Relaxed structures: Sc6TeO12

In Sc6TeO12, every Sc atom was replaced by Al or Lu. Each began in the structure of Sc6TeO12, and the atoms and the lattice relaxed within its symmetry.

Al6TeO12 (R-3), relaxed in HSE06 (VASP):
{"group": "R-3", "cell": {"a": 8.599, "c": 8.022}, "sites": [["Al", "18f", 0.018, 0.7807, 0.6356], ["O", "18f", 0.0006, 0.1862, 0.1269], ["O", "18f", 0.0116, 0.8037, 0.3873], ["Te", "3a", 0, 0, 0]]}

Al6TeO12 (R-3), relaxed in r2SCAN (VASP):
{"group": "R-3", "cell": {"a": 8.613, "c": 8.026}, "sites": [["Al", "18f", 0.0178, 0.7807, 0.6355], ["O", "18f", 0.0006, 0.1869, 0.1273], ["O", "18f", 0.0115, 0.8039, 0.3871], ["Te", "3a", 0, 0, 0]]}

Lu6TeO12 (R-3), relaxed in HSE06 (VASP):
{"group": "R-3", "cell": {"a": 9.66, "c": 9.18}, "sites": [["Lu", "18f", 0.04, 0.7874, 0.6431], ["O", "18f", 0.0306, 0.8079, 0.3998], ["O", "18f", 0.0375, 0.8527, 0.8879], ["Te", "3a", 0, 0, 0]]}

Lu6TeO12 (R-3), held on the lattice of Sc6TeO12, relaxed in HSE06 (VASP):
{"group": "R-3", "cell": {"a": 9.259, "c": 8.737}, "sites": [["Lu", "18f", 0.0433, 0.7858, 0.6425], ["O", "18f", 0.0333, 0.8127, 0.3972], ["O", "18f", 0.0483, 0.8571, 0.8861], ["Te", "3a", 0, 0, 0]]}

Lu6TeO12 (R-3), held on the lattice of Sc6TeO12, relaxed in PBEsol (VASP):
{"group": "R-3", "cell": {"a": 9.233, "c": 8.721}, "sites": [["Lu", "18f", 0.0431, 0.785, 0.6414], ["O", "18f", 0.0333, 0.8135, 0.3967], ["O", "18f", 0.0498, 0.8552, 0.885], ["Te", "3a", 0, 0, 0]]}

Lu6TeO12 (R-3), held on the lattice of Sc6TeO12, relaxed in r2SCAN (VASP):
{"group": "R-3", "cell": {"a": 9.271, "c": 8.754}, "sites": [["Lu", "18f", 0.0434, 0.7856, 0.6423], ["O", "18f", 0.0333, 0.813, 0.3971], ["O", "18f", 0.0487, 0.8565, 0.8857], ["Te", "3a", 0, 0, 0]]}
